Relaxed surfaces of Ba8Hf3Ta4O24 (I4/mmm)

Miller indices refer to the conventional cell with roughly a = 8.3 Å, c = 16.7 Å. A slab's termination, or an adsorbate's site, needn't be the most stable one. Unless it was free, the lattice is the bulk crystal's, which may come from another functional.

A (101) slab (16 Ba, 6 Hf, 48 O and 8 Ta atoms), relaxed in r2SCAN with the first 35 atoms held:
78
Lattice="8.2593 0 0 -4.1297 9.2993 0 0 0 30.6005" pbc="T T F"
O 0 0.885 12.445
O 4.13 1.079 12.47
O -2.03 5.631 12.458
Ta 0 5.631 12.458
O 2.03 5.631 12.458
Hf 4.13 5.631 12.458
O 0 7.474 13.371
O 4.13 7.467 13.368
Ba 1.924 2.903 13.567
Ba 6.335 2.903 13.567
O 0 4.783 14.169
Hf 4.13 0.065 14.308
O 4.13 4.699 14.338
O -2.097 9.281 14.266
O 2.097 9.281 14.266
Ta 4.13 9.269 14.26
O 0 1.655 15.096
O 4.13 1.955 15.244
Ba -1.924 6.401 15.3
Ba 1.924 6.401 15.3
O 4.13 8.378 16.088
O 2.22 3.798 16.158
Ta 4.13 3.798 16.158
O 6.04 3.798 16.158
O 0 8.516 16.227
Ba 1.924 1.194 17.015
Ba 6.335 1.194 17.015
O 4.13 5.64 17.071
O 0 5.94 17.22
O 4.13 2.896 17.977
Hf 4.13 7.53 18.008
O -2.033 7.613 18.049
O 2.033 7.613 18.049
O 0 2.812 18.146
Ta 0 7.626 18.055
O -2.527 7.44 8.028
Ba 2.345 0.985 8.083
O 2.706 6.893 8.076
O 3.938 2.916 8.923
O 0.181 3.027 8.888
Ta 4.147 7.6 8.901
O -0.028 0.092 9.523
Ba -1.859 4.697 9.554
Ba 2.011 4.748 9.614
O 4.011 0.272 9.838
O 4.253 6.566 10.484
Hf 0.013 2.005 10.57
Ta 4.183 2.022 10.591
O 2.066 1.902 10.701
O 6.146 2.044 10.685
O -0.019 6.412 10.658
O 4.071 3.829 11.51
Ba 1.862 8.503 11.471
O -0.023 3.797 11.594
Ba -1.927 8.486 11.577
Ba 1.899 4.594 18.743
Ba -1.893 4.596 18.753
O 0.054 0.102 18.883
O 4.069 0.113 18.899
O 6.245 1.814 19.846
O 2.035 1.993 19.802
O 4.059 6.474 19.767
O 0.012 6.642 19.815
Ta -0.039 1.877 19.902
Hf 4.154 1.89 19.959
O 0.027 3.677 20.803
O 4.07 3.745 20.919
Ba -2.04 8.462 21.146
Ta 4.137 5.677 21.437
O -2.147 5.574 21.465
Hf -0.013 5.712 21.538
O 0.214 1.001 21.616
O 3.904 1.006 21.7
O 2.096 5.375 21.692
Ba 2.006 8.75 21.852
Ba 2.054 2.745 22.413
O 4.07 7.133 22.556
O 0.003 7.264 22.622

A (100) slab (24 Ba, 9 Hf, 72 O and 12 Ta atoms), relaxed in r2SCAN:
117
Lattice="8.2593 0 0 0 16.6641 0 0 0 28.4985" pbc="T T F"
O 4.13 0 7.626
O 0 0 8.073
O 4.13 3.971 8.127
O 4.13 12.693 8.127
Ba 2.389 1.825 8.253
Ba 5.87 1.825 8.253
Ba 2.389 14.839 8.253
Ba 5.87 14.839 8.253
O 0 2.126 9.911
Ta 4.13 4.299 9.932
Ta 4.13 12.365 9.932
O 0 14.538 9.911
Ta 0 0 9.97
O 1.923 0 10.11
O 6.336 0 10.11
O 2.054 4.191 10.082
O 6.205 4.191 10.082
O 2.005 8.332 10.092
O 6.254 8.332 10.092
O 2.054 12.473 10.082
O 6.205 12.473 10.082
O 4.13 2.373 10.224
O 0 6.311 10.161
O 4.13 6.291 10.196
Hf 4.13 8.332 10.222
O 0 10.353 10.161
O 4.13 10.373 10.196
O 4.13 14.291 10.224
Hf 0 4.228 10.265
Ta 0 8.332 10.26
Hf 0 12.437 10.265
Ba 2.229 1.951 12.036
Ba 6.031 1.951 12.036
O 0 8.332 12.042
Ba 2.229 14.713 12.036
Ba 6.031 14.713 12.036
O 0 0 12.118
O 0 4.081 12.205
O 4.13 4.288 12.197
O 4.13 8.332 12.19
O 4.13 12.376 12.197
O 0 12.583 12.205
O 4.13 0 12.337
Ba 2.025 6.297 12.285
Ba 6.234 6.297 12.285
Ba 2.025 10.367 12.285
Ba 6.234 10.367 12.285
Hf 0 0 14.249
O 2.102 0 14.249
Ta 4.13 0 14.249
O 6.157 0 14.249
O 4.13 2.045 14.249
O 0 2.063 14.249
Ta 0 4.064 14.249
O 2.008 4.07 14.249
Hf 4.13 4.133 14.249
O 6.251 4.07 14.249
O 0 5.932 14.249
O 4.13 6.303 14.249
O 2.229 8.332 14.249
Ta 4.13 8.332 14.249
O 6.031 8.332 14.249
O 4.13 10.361 14.249
O 0 10.732 14.249
Hf 4.13 12.531 14.249
Ta 0 12.6 14.249
O 2.008 12.594 14.249
O 6.251 12.594 14.249
O 0 14.601 14.249
O 4.13 14.619 14.249
O 4.13 0 16.162
Ba 2.025 6.297 16.213
Ba 6.234 6.297 16.213
Ba 2.025 10.367 16.213
Ba 6.234 10.367 16.213
O 0 4.081 16.294
O 4.13 4.288 16.301
O 4.13 8.332 16.309
O 4.13 12.376 16.301
O 0 12.583 16.294
O 0 0 16.38
Ba 2.229 1.951 16.463
Ba 6.031 1.951 16.463
O 0 8.332 16.457
Ba 2.229 14.713 16.463
Ba 6.031 14.713 16.463
Hf 0 4.228 18.233
Ta 0 8.332 18.238
Hf 0 12.437 18.233
O 4.13 2.373 18.274
O 0 6.311 18.337
O 4.13 6.291 18.302
Hf 4.13 8.332 18.277
O 0 10.353 18.337
O 4.13 10.373 18.302
O 4.13 14.291 18.274
O 1.923 0 18.389
O 6.336 0 18.389
O 2.054 4.191 18.416
O 6.205 4.191 18.416
O 2.005 8.332 18.406
O 6.254 8.332 18.406
O 2.054 12.473 18.416
O 6.205 12.473 18.416
Ta 0 0 18.529
O 0 2.126 18.587
Ta 4.13 4.299 18.567
Ta 4.13 12.365 18.567
O 0 14.538 18.587
Ba 2.389 1.825 20.245
Ba 5.87 1.825 20.245
Ba 2.389 14.839 20.245
Ba 5.87 14.839 20.245
O 0 0 20.425
O 4.13 3.971 20.372
O 4.13 12.693 20.372
O 4.13 0 20.873

A (101) slab (16 Ba, 6 Hf, 48 O and 8 Ta atoms), relaxed in r2SCAN with the first 35 atoms held:
78
Lattice="8.2593 0 0 -4.1297 9.2993 0 0 0 30.4517" pbc="T T F"
O 0 0.885 12.501
O 4.13 1.079 12.526
O -2.03 5.631 12.513
Ta 0 5.631 12.513
O 2.03 5.631 12.513
Hf 4.13 5.631 12.513
O 0 7.474 13.427
O 4.13 7.467 13.423
Ba 1.924 2.903 13.622
Ba 6.335 2.903 13.622
O 0 4.783 14.225
O -2.097 9.281 14.322
O 2.097 9.281 14.322
Ta 4.13 9.269 14.316
Hf 4.13 0.065 14.363
O 4.13 4.699 14.394
O 0 1.655 15.151
O 4.13 1.955 15.3
Ba -1.924 6.401 15.356
Ba 1.924 6.401 15.356
O 4.13 8.378 16.144
O 2.22 3.798 16.214
Ta 4.13 3.798 16.214
O 6.04 3.798 16.214
O 0 8.516 16.283
Ba 1.924 1.194 17.071
Ba 6.335 1.194 17.071
O 4.13 5.64 17.127
O 0 5.94 17.276
O 4.13 2.896 18.033
Hf 4.13 7.53 18.064
O -2.033 7.613 18.105
Ta 0 7.626 18.111
O 2.033 7.613 18.105
O 0 2.812 18.202
O -2.531 7.921 7.99
O 2.531 7.921 7.99
Ba 2.089 1.028 8.145
Ba 6.17 1.028 8.145
O 4.13 5.592 8.299
O 0 2.801 8.835
Ta 4.13 7.389 8.757
O 4.13 2.655 8.89
Ba -2.035 4.696 9.646
Ba 2.035 4.696 9.646
O 0 0.089 9.712
O 4.13 0.207 9.892
Hf 0 1.94 10.692
O 2.104 1.971 10.713
Ta 4.13 1.954 10.691
O 6.155 1.971 10.713
O 0 6.367 10.7
O 4.13 6.767 10.672
O 4.13 3.856 11.446
Ba -1.973 8.396 11.541
Ba 1.973 8.396 11.541
O 0 3.777 11.656
Ba -1.952 4.544 18.782
Ba 1.952 4.544 18.782
O 0 0.099 18.921
O 4.13 0.126 18.89
O 2.018 1.882 19.843
O 6.241 1.882 19.843
Ta 0 1.867 19.942
O 4.13 6.561 19.912
O 0 6.69 19.976
Hf 4.13 1.896 20.121
O 0 3.786 20.688
O 4.13 3.839 20.888
Ba -2.152 8.653 21.274
Ba 2.152 8.653 21.274
Hf 0 5.481 21.497
O 4.13 0.676 21.618
O 0 0.904 21.562
Ta 4.13 5.701 21.568
O -2.033 5.669 21.75
O 2.033 5.669 21.75
O 4.13 7.155 22.667

A (110) slab (16 Ba, 6 Hf, 48 O and 8 Ta atoms), relaxed in r2SCAN with the first 31 atoms held:
78
Lattice="10.175 0 0 -3.4707 9.5648 0 0 0 27.5272" pbc="T T F"
Hf 0 0 12.303
O 8.497 1.176 12.303
Ba 3.388 1.433 12.303
Ta 6.851 2.33 12.303
O 5.311 3.41 12.303
Ba 0.192 3.674 12.303
Ba 6.513 5.891 12.303
O 1.394 6.155 12.303
Ta -0.147 7.235 12.303
Ba 3.316 8.131 12.303
O -1.793 8.389 12.303
O 6.014 1.161 13.74
O 7.665 3.515 13.74
O -0.96 6.05 13.74
O 0.69 8.404 13.74
O 0.852 1.215 13.787
O 5.852 8.349 13.787
O 2.451 3.497 13.872
O 4.253 6.068 13.872
Ba 4.951 3.662 15.024
Ba 1.754 5.903 15.024
Hf 5.088 0 15.223
O 3.36 1.211 15.223
Ta 1.676 2.391 15.223
O -0.008 3.572 15.223
Hf -1.735 4.782 15.223
O 6.712 5.993 15.223
Ta 5.028 7.174 15.223
O 3.344 8.354 15.223
Ba 8.577 1.12 15.421
Ba -1.872 8.444 15.421
Ba -1.781 8.161 7.519
O 5.69 8.146 7.841
O 0.863 1.127 7.993
O -0.963 5.89 8
O 0.725 8.521 8.084
O 7.416 3.393 8.379
O 2.553 3.597 8.382
Ba 1.468 5.963 8.755
Ba 8.482 1.277 9.074
Ta 1.606 2.24 9.205
Ba 5.039 3.654 9.291
Hf 8.374 4.8 9.348
Ta 5.13 7.358 9.381
O 3.385 8.569 9.499
Hf 1.475 9.467 9.547
O 0.104 3.516 9.599
O 3.949 5.935 9.607
O 6.634 6.046 9.578
O 3.429 1.409 9.677
O 6.082 1.301 10.81
O 0.965 1.366 11.007
O -0.938 6.062 11
O 5.721 8.273 10.996
O 7.754 3.591 11.135
O 0.801 8.507 11.092
O 6.101 1.322 16.488
O 2.465 3.653 16.605
O 4.156 5.999 16.601
O 0.948 1.29 16.712
O 5.838 8.218 16.718
O -0.859 6.07 16.79
O 7.627 3.756 16.869
O 0.808 8.527 16.917
Ta 0.169 7.107 17.951
Ta 6.502 2.249 18.065
Ba 0.055 3.299 18.146
Ba 6.593 6.028 18.142
O 5.185 3.686 18.207
Hf 3.393 4.768 18.34
O 1.618 6.076 18.443
Ba 3.734 8.407 18.4
Ba 3.074 1.184 18.579
O 8.211 1.693 18.569
O 5.587 1.023 19.114
O -0.96 7.807 19.169
O 4.362 6.18 19.334
O 2.386 3.419 19.354

A (103) slab (24 Ba, 9 Hf, 72 O and 12 Ta atoms), relaxed in r2SCAN with the first 43 atoms held:
117
Lattice="8.2593 0 0 -4.1297 14.9302 0 0 0 29.6216" pbc="T T F"
O 0 1.303 12.509
O 4.13 1.298 12.503
Ba -2.205 8.559 12.451
Ba 2.205 8.559 12.451
O 0 4.188 13.038
O -2.033 11.573 12.98
Ta 0 11.565 12.969
O 2.033 11.573 12.98
O 4.13 4.031 13.144
Hf 4.13 11.625 13.057
O 0 7.021 13.612
Ba -1.924 14.457 13.821
Ba 1.924 14.457 13.821
O 4.13 7.208 13.89
O 0 9.886 14.115
Hf 0 2.446 14.21
O 2.099 2.446 14.21
Ta 4.13 2.446 14.21
O 6.16 2.446 14.21
O 4.13 9.937 14.304
O 0 12.615 14.53
Ba 2.205 5.365 14.599
Ba 6.054 5.365 14.599
O 4.13 12.802 14.808
O 4.13 0.861 15.276
O 0 0.704 15.381
O -2.097 8.25 15.439
Hf 0 8.198 15.362
O 2.097 8.25 15.439
Ta 4.13 8.257 15.45
O 0 3.59 15.91
O 4.13 3.594 15.916
Ba -1.924 11.263 15.969
Ba 1.924 11.263 15.969
O 0 6.406 16.455
O -2.22 13.95 16.514
O 2.22 13.95 16.514
Ta 4.13 13.95 16.514
O 4.13 6.563 16.574
Ba 2.205 1.706 17.06
Ba 6.054 1.706 17.06
O 0 9.375 17.112
O 4.13 9.379 17.119
O 2.221 2.408 7.642
O 6.038 2.408 7.642
Hf 0 2.575 8.042
Ta 4.13 2.668 8.107
O 0 7.781 8.235
O 0 4.378 8.384
O 4.13 4.429 8.421
O 4.13 10.861 8.493
Ba 1.992 6.372 8.624
Ba 6.267 6.372 8.624
O 4.13 7.75 8.61
O 0 10.929 8.591
O 0 14.013 9.051
O 4.13 14.008 9.204
Ba -1.967 12.31 9.351
Ba 1.967 12.31 9.351
Hf 0 9.263 9.541
Ta 4.13 9.39 9.536
O 0 1.902 9.831
O 4.13 2.016 9.831
O -2.167 9.13 9.865
O 2.167 9.13 9.865
Hf 0 14.914 10.715
Ta 4.13 14.911 10.784
O 2.004 0.13 10.937
O 6.255 0.13 10.937
O 0 7.609 11.051
O 1.673 5.492 11.242
O 6.586 5.492 11.242
Ba 2.081 2.876 11.356
Ba 6.178 2.876 11.356
O 0 10.328 11.449
O 4.13 10.113 11.478
Ta 0 5.955 11.909
O 0 13.244 11.887
O 4.13 13.363 11.984
Ta 0 4.652 17.57
Hf 4.13 4.697 17.611
O 2.043 4.785 17.581
O 6.216 4.785 17.581
O 4.13 12.278 17.793
O 0 12.07 17.896
O 0 0.221 18.151
Ba -1.873 7.598 18.227
Ba 1.873 7.598 18.227
O 4.13 0.303 18.355
O 0 3.047 18.592
Hf 4.13 10.579 18.823
O -2.04 10.386 18.899
O 2.04 10.386 18.899
Ta 0 10.51 18.895
O 4.13 3.188 18.989
O 0 5.707 19.208
O 4.13 5.795 19.543
Ba -2.039 13.478 19.484
Ba 2.039 13.478 19.484
Ta 4.13 1.228 19.904
O 2.158 1.549 19.941
O 6.101 1.549 19.941
O 4.13 8.619 19.946
O 0 8.751 19.9
Hf 0 1.302 20.087
Ba 1.845 4.185 20.493
Ba 6.414 4.185 20.493
O 0 11.342 20.65
O 4.13 11.128 20.744
O 4.13 14.467 20.796
Ta 4.13 7.057 20.933
O 0 14.726 21.024
O 0 2.845 21.374
Ba -1.977 9.842 21.493
Ba 1.977 9.842 21.493
O 2.569 7.076 21.873
O 5.691 7.076 21.873
